Relaxed point defects in Cu2In2Te3S (C2)

Each is one defect in a periodic cell, named by the atoms that it adds and removes. Nearby atoms may have rearranged, and its site needn't be the most stable one. Unless it was free, the lattice is the bulk crystal's, which may come from another functional.

One interstitial N atom (Cu12In12NS6Te18, atomic moments summing to 0.7 μB), loosely relaxed in r2SCAN+rVV10:
49
Lattice="4.0408 -9.0208 5.3941 4.0408 9.0208 5.3941 -5.3911 0 10.8094" pbc="T T T"
Te 1.231 4.35 4.239
Te 1.141 -1.68 4.278
Cu -0.632 0.16 4.339
Te 4.018 -4.324 5.396
Te 3.999 1.452 5.409
Te 4.027 7.512 5.383
Cu 2.104 2.993 6.244
Cu 2.006 -2.979 6.371
Te 0.112 1.401 6.535
In 4.694 -6.195 7.374
In 4.648 -0.353 7.467
In 4.601 5.714 7.468
S 2.754 -7.678 7.95
S 2.751 4.112 8.089
S 2.692 -1.809 8.187
In 0.789 -6.281 8.716
In 0.686 -0.325 8.682
In 0.841 5.54 8.9
Te -1.574 -1.773 9.463
Te 5.266 1.26 9.655
Te -1.507 4.28 9.687
Cu -3.46 -0.066 9.867
Cu 3.31 2.877 9.902
Cu 3.353 -2.991 10.028
Te 1.338 -4.462 10.797
Te 1.319 1.457 10.788
N 1.177 6.287 10.85
Te 1.439 8.263 10.986
Cu -0.668 -2.995 11.576
Cu 6.128 -0.048 11.688
Cu -0.666 2.873 11.695
Te -2.619 1.248 11.92
Te 4.157 4.29 11.905
Te 4.243 -1.74 12.149
In 1.787 5.47 12.718
In 1.873 -6.28 12.886
In 1.956 -0.324 12.884
S -0.031 -1.808 13.42
S -0.112 4.051 13.543
S -0.112 -7.678 13.628
In -1.986 -0.336 14.125
In -1.931 5.708 14.113
In -2.041 -6.183 14.22
Te 2.561 1.374 15.036
Cu 0.643 -2.994 15.229
Cu 0.548 2.931 15.386
Cu 3.253 0.194 17.213
Te 1.525 -1.684 17.305
Te 1.436 4.348 17.345

One interstitial Co atom (CoCu12In12S6Te18, charge +3, atomic moments summing to 2 μB), loosely relaxed in r2SCAN+rVV10:
49
Lattice="4.0408 -9.0208 5.3941 4.0408 9.0208 5.3941 -5.3911 0 10.8094" pbc="T T T"
Te 1.265 -1.643 4.263
Te 1.23 4.345 4.311
Cu -0.705 -0.018 4.515
Te 4.018 -4.445 5.387
Te 4.075 1.564 5.443
Te 4.051 7.59 5.443
Cu 2.068 -2.951 6.336
Cu 2.096 2.981 6.334
Te 0.144 1.331 6.543
In 4.625 -0.315 7.483
In 4.667 5.756 7.486
In 4.502 -6.31 7.579
S 2.62 -7.856 8.123
S 2.718 4.24 8.102
S 2.672 -1.772 8.155
In 0.868 5.843 8.716
In 0.703 -6.289 8.75
In 0.754 -0.219 8.778
Te -1.442 4.357 9.474
Te 5.256 1.335 9.649
Te -1.472 -1.627 9.701
Cu 3.315 -3.032 9.915
Cu -3.441 0 9.919
Cu 3.325 3.016 9.908
Te 1.336 -4.463 10.801
Te 1.317 1.642 10.819
Te 1.393 7.557 10.843
Cu -0.614 -3.011 11.68
Cu 6.089 -0.017 11.677
Cu -0.668 3.134 11.69
Te 4.134 -1.649 11.925
Te -2.649 1.451 11.928
Te 4.211 4.348 11.936
In 1.867 -6.407 12.756
In 1.937 -0.199 12.852
In 2.018 5.755 12.909
S -0.026 -1.708 13.431
S -0.053 -7.873 13.484
S 0.078 4.216 13.533
In -1.954 -6.315 14.102
In -1.941 -0.177 14.148
In -1.848 5.691 14.252
Cu 0.591 -2.977 15.14
Te 2.561 1.292 15.109
Cu 0.654 2.975 15.343
Co 1.147 -4.562 17.015
Cu 3.421 -0.119 17.078
Te 1.497 4.36 17.342
Te 1.454 -1.807 17.357

One interstitial Co atom (CoCu12In12S6Te18, charge +1, atomic moments summing to 1.9 μB), loosely relaxed in r2SCAN+rVV10:
49
Lattice="4.0408 -9.0208 5.3941 4.0408 9.0208 5.3941 -5.3911 0 10.8094" pbc="T T T"
Te 1.26 -1.649 4.252
Te 1.202 4.358 4.281
Cu -0.7 -0.022 4.549
Te 4.023 1.574 5.439
Te 4.015 7.554 5.408
Te 4.046 -4.47 5.471
Cu 2.079 -2.944 6.329
Cu 2.062 3.034 6.321
Te 0.117 1.363 6.56
In 4.598 -0.279 7.489
In 4.628 5.754 7.477
In 4.48 -6.355 7.586
S 2.595 -7.89 8.144
S 2.684 4.259 8.12
S 2.658 -1.752 8.155
In 0.821 5.853 8.717
In 0.71 -6.298 8.756
In 0.735 -0.213 8.772
Te -1.427 4.366 9.503
Te -1.477 -1.628 9.681
Te 5.242 1.365 9.654
Cu 3.282 -3.02 9.921
Cu -3.458 -0.014 9.938
Cu 3.281 3.028 9.935
Te 1.323 -4.476 10.812
Te 1.271 1.64 10.829
Te 1.385 7.548 10.861
Cu -0.636 -3.014 11.669
Cu 6.074 -0.015 11.664
Cu -0.741 3.151 11.732
Te 4.099 -1.635 11.927
Te -2.672 1.428 11.949
Te 4.214 4.353 11.949
In 1.852 -6.384 12.807
In 1.913 -0.198 12.852
In 2.004 5.735 12.91
S -0.051 -1.696 13.42
S -0.069 -7.847 13.514
S 0.086 4.203 13.563
In -1.957 -0.181 14.137
In -1.95 -6.273 14.16
In -1.884 5.676 14.178
Cu 0.631 -2.905 15.118
Te 2.557 1.308 15.099
Cu 0.631 2.97 15.389
Co 1.186 -4.348 17.059
Cu 3.444 -0.069 17.084
Te 1.439 -1.697 17.35
Te 1.466 4.369 17.378

One interstitial Co atom (CoCu12In12S6Te18, charge -1), loosely relaxed in r2SCAN+rVV10:
49
Lattice="4.0408 -9.0208 5.3941 4.0408 9.0208 5.3941 -5.3911 0 10.8094" pbc="T T T"
Te 1.272 -1.548 4.259
Cu -0.605 0.215 4.375
Te 1.176 4.347 4.353
Te 4.082 1.425 5.534
Te 3.982 7.659 5.543
Cu 1.959 -3.021 6.263
Cu 2.128 2.966 6.331
Te 0.13 1.367 6.563
In 4.678 -6.124 7.437
In 4.806 -0.525 7.504
In 4.624 5.79 7.554
S 2.689 -7.589 8.032
S 2.72 -1.905 8.087
S 2.681 4.267 8.1
In 0.741 -0.425 8.614
In 0.702 -6.127 8.669
In 0.794 5.862 8.738
Te -1.548 -1.723 9.524
Te 5.274 1.356 9.591
Te -1.461 4.536 9.767
Cu -3.482 -0.073 9.861
Cu 3.332 3.019 9.89
Cu 3.243 -3.032 9.974
Te 1.375 1.447 10.624
Te 1.535 7.755 10.658
Te 1.298 -4.462 10.862
Cu -0.627 2.761 11.467
Cu -0.674 -2.951 11.611
Cu 6.037 0.133 11.713
Te 4.134 -1.597 11.923
Te -2.69 1.312 11.868
Te 3.956 4.469 11.919
Co -0.984 5.083 12.337
In 1.461 5.762 12.736
In 1.918 -0.191 12.841
In 1.986 -6.243 12.992
S -0.039 -1.695 13.392
S 0.003 -7.791 13.488
S 0.031 3.626 13.454
In -1.914 -6.268 14.124
In -1.913 -0.161 14.108
In -1.872 5.691 14.483
Te 2.619 1.37 15.036
Cu 0.508 -2.848 15.247
Cu 0.601 2.91 15.481
Te -1.384 -4.368 16.152
Cu 3.573 0.064 17.012
Te 1.75 -1.747 17.264
Te 1.432 4.405 17.365

One interstitial Co atom (CoCu12In12S6Te18, charge -3, atomic moments summing to 1.9 μB), loosely relaxed in r2SCAN+rVV10:
49
Lattice="4.0408 -9.0208 5.3941 4.0408 9.0208 5.3941 -5.3911 0 10.8094" pbc="T T T"
Te 1.406 4.171 4.135
Te 1.332 -1.59 4.315
Cu -0.709 -0.144 4.763
Cu 2.013 -3.265 6.098
Cu 2.175 2.96 6.286
Te 0.037 1.515 6.543
In 4.183 -6.986 7.427
In 4.611 5.836 7.507
Co 3.54 -4.612 7.725
In 4.143 -0.252 7.671
S 2.911 -2.549 8.064
S 2.657 4.315 8.053
S 2.405 -8.558 8.206
In 1.446 -6.03 8.496
In 1.321 -0.136 8.53
In 0.76 5.883 8.727
Te -1.158 -1.456 9.556
Te 5.28 1.48 9.675
Cu -3.247 -0.003 9.875
Cu 3.142 3.007 9.856
Cu 3.313 -3.496 10.108
Te 1.146 1.673 10.814
Te 1.223 7.569 10.942
Te 1.116 -4.489 10.972
Cu 6.097 -0.163 11.462
Cu -0.66 -2.744 11.724
Te 4.035 -1.725 11.813
Cu -0.735 3.174 11.77
Te 3.946 4.371 11.859
Te -2.554 -4.505 11.969
Te -2.653 1.395 11.963
In 2.036 -0.013 12.864
In 1.87 -6.216 12.98
In 1.909 5.803 13.014
S -0.003 -7.824 13.508
S 0.083 -1.554 13.494
S -0.05 4.322 13.59
In -2.027 5.871 14.03
In -1.894 -6.242 14.1
In -1.856 -0.102 14.191
Te 2.889 1.645 14.925
Te 2.559 -4.503 15.104
Cu 0.692 -2.717 15.337
Cu 0.807 3.096 15.312
Te -1.17 -4.395 16.043
Te -1.226 7.569 16.126
Te -1.159 1.637 16.275
Cu 3.326 0.183 16.974
Te 1.286 -1.358 17.419

One interstitial Co atom (CoCu12In12S6Te18, charge -2, atomic moments summing to 0.9 μB), loosely relaxed in r2SCAN+rVV10:
49
Lattice="4.0408 -9.0208 5.3941 4.0408 9.0208 5.3941 -5.3911 0 10.8094" pbc="T T T"
Te 1.298 -1.524 4.255
Cu -0.541 0.282 4.313
Te 1.135 4.347 4.357
Te 3.941 7.612 5.501
Te 4.089 1.408 5.592
Cu 1.942 -3.03 6.263
Cu 2.139 2.971 6.323
Te 0.138 1.38 6.548
In 4.685 -6.087 7.412
In 4.838 -0.634 7.534
In 4.628 5.819 7.555
S 2.702 -7.552 7.98
S 2.632 -1.92 8.111
S 2.68 4.297 8.08
In 0.692 -0.427 8.596
In 0.696 -6.12 8.653
In 0.81 5.903 8.767
Te -1.565 -1.717 9.534
Te 5.257 1.383 9.592
Cu -3.535 -0.104 9.845
Te -1.418 4.543 9.82
Cu 3.307 3.04 9.868
Cu 3.19 -3.033 9.988
Te 1.366 1.45 10.6
Te 1.618 7.852 10.588
Te 1.277 -4.492 10.867
Cu -0.656 2.69 11.504
Cu -0.66 -2.934 11.618
Cu 6.027 0.139 11.692
Te 4.12 -1.599 11.92
Te -2.736 1.275 11.856
Te 3.935 4.47 11.899
Co -0.898 5.034 12.314
In 1.447 5.807 12.681
In 1.922 -0.163 12.826
In 1.982 -6.249 13.049
S -0.019 -1.671 13.402
S -0.034 -7.801 13.485
S -0.062 3.517 13.53
In -1.883 -0.115 14.133
In -1.928 -6.262 14.151
In -1.871 5.587 14.459
Te 2.614 1.373 15.042
Cu 0.552 -2.808 15.263
Cu 0.596 2.9 15.554
Te -1.366 -4.32 16.139
Cu 3.618 0.067 16.985
Te 1.891 -1.825 17.279
Te 1.443 4.427 17.392

One interstitial Co atom (CoCu12In12S6Te18, atomic moments summing to 1.1 μB), loosely relaxed in r2SCAN+rVV10:
49
Lattice="4.0408 -9.0208 5.3941 4.0408 9.0208 5.3941 -5.3911 0 10.8094" pbc="T T T"
Te 1.262 -1.565 4.252
Te 1.125 4.3 4.348
Cu -0.612 0.192 4.412
Te 4.053 1.426 5.508
Te 4.014 7.641 5.49
Cu 1.996 -3.015 6.257
Cu 2.125 2.968 6.338
Te 0.129 1.37 6.582
In 4.67 -6.188 7.423
In 4.736 -0.451 7.525
In 4.626 5.785 7.531
S 2.689 -7.64 8.045
S 2.701 -1.879 8.09
S 2.695 4.26 8.101
In 0.722 -6.149 8.667
In 0.722 -0.403 8.658
In 0.821 5.861 8.709
Te -1.552 -1.74 9.533
Te 5.282 1.363 9.613
Te -1.398 4.438 9.66
Cu -3.444 -0.049 9.871
Cu 3.329 3.01 9.89
Cu 3.245 -3.024 9.96
Te 1.384 1.446 10.675
Te 1.497 7.75 10.665
Te 1.286 -4.442 10.849
Cu -0.562 2.819 11.547
Cu -0.684 -2.954 11.638
Cu 6.072 0.1 11.705
Te 4.154 -1.609 11.911
Te -2.63 1.317 11.888
Te 4.01 4.445 11.906
Co -1.05 5.15 12.278
In 1.573 5.752 12.696
In 1.932 -6.281 12.895
In 1.929 -0.24 12.853
S -0.006 -1.755 13.442
S -0.007 -7.773 13.506
S -0.01 3.826 13.531
In -1.935 -6.246 14.128
In -1.902 -0.217 14.106
In -2.055 5.743 14.432
Te 2.608 1.381 15.013
Cu 0.582 -2.913 15.298
Cu 0.591 2.893 15.47
Te -1.359 -4.383 16.174
Cu 3.564 0.109 17.011
Te 1.691 -1.643 17.282
Te 1.426 4.399 17.355

One interstitial Co atom (CoCu12In12S6Te18, charge +2, atomic moments summing to 1.1 μB), loosely relaxed in r2SCAN+rVV10:
49
Lattice="4.0408 -9.0208 5.3941 4.0408 9.0208 5.3941 -5.3911 0 10.8094" pbc="T T T"
Te 1.255 -1.655 4.264
Te 1.193 4.355 4.296
Cu -0.706 -0.03 4.539
Te 4.031 1.573 5.438
Te 4.018 7.561 5.413
Te 4.042 -4.46 5.46
Cu 2.079 -2.951 6.337
Cu 2.066 3.024 6.324
Te 0.127 1.351 6.548
In 4.602 -0.279 7.49
In 4.631 5.759 7.478
In 4.484 -6.342 7.578
S 2.598 -7.884 8.142
S 2.69 4.251 8.118
S 2.655 -1.752 8.156
In 0.817 5.843 8.717
In 0.706 -6.293 8.756
In 0.735 -0.204 8.783
Te -1.433 4.363 9.507
Te -1.485 -1.628 9.689
Te 5.244 1.364 9.656
Cu 3.28 -3.02 9.919
Cu -3.459 -0.011 9.936
Cu 3.288 3.026 9.932
Te 1.318 -4.47 10.814
Te 1.276 1.651 10.83
Te 1.38 7.548 10.855
Cu -0.638 -3.011 11.673
Cu 6.076 -0.013 11.666
Cu -0.734 3.152 11.739
Te 4.11 -1.639 11.922
Te -2.667 1.432 11.944
Te 4.212 4.353 11.949
In 1.862 -6.379 12.804
In 1.913 -0.192 12.844
In 2.001 5.739 12.91
S -0.053 -1.694 13.42
S -0.062 -7.851 13.509
S 0.078 4.21 13.566
In -1.967 -0.176 14.135
In -1.946 -6.276 14.16
In -1.891 5.684 14.191
Cu 0.627 -2.911 15.112
Te 2.551 1.304 15.105
Cu 0.632 2.97 15.383
Co 1.176 -4.355 17.057
Cu 3.439 -0.071 17.085
Te 1.444 -1.711 17.348
Te 1.476 4.364 17.369
